Relaxed structures: Pd5Al with Fe on 1 of 20 Pd sites

The cell and atoms relaxed within their starting symmetry. The learned potential PET-MAD chose the sites of any additives.

The crystal (Al4FePd19), relaxed in r2SCAN:
{"group": "Pm", "cell": {"a": 8.1, "b": 4.016, "c": 10.729, "beta": 90.3}, "sites": [["Al", "1a", 0.12, 0, 0.9178], ["Al", "1a", 0.3789, 0, 0.4242], ["Al", "1b", 0.6108, 0.5, 0.5819], ["Al", "1b", 0.9079, 0.5, 0.0674], ["Fe", "1a", 0.7106, 0, 0.2075], ["Pd", "1a", 0.0396, 0, 0.1645], ["Pd", "1a", 0.0656, 0, 0.4279], ["Pd", "1a", 0.1113, 0, 0.6822], ["Pd", "1a", 0.3952, 0, 0.188], ["Pd", "1a", 0.433, 0, 0.9343], ["Pd", "1a", 0.4527, 0, 0.6654], ["Pd", "1a", 0.7149, 0, 0.4521], ["Pd", "1a", 0.7818, 0, 0.7025], ["Pd", "1a", 0.7835, 0, 0.9631], ["Pd", "1b", 0.21, 0.5, 0.2966], ["Pd", "1b", 0.2276, 0.5, 0.0454], ["Pd", "1b", 0.2775, 0.5, 0.5435], ["Pd", "1b", 0.2844, 0.5, 0.798], ["Pd", "1b", 0.5392, 0.5, 0.3378], ["Pd", "1b", 0.5917, 0.5, 0.0802], ["Pd", "1b", 0.6142, 0.5, 0.8198], ["Pd", "1b", 0.873, 0.5, 0.3035], ["Pd", "1b", 0.9222, 0.5, 0.5643], ["Pd", "1b", 0.9545, 0.5, 0.8323]]}
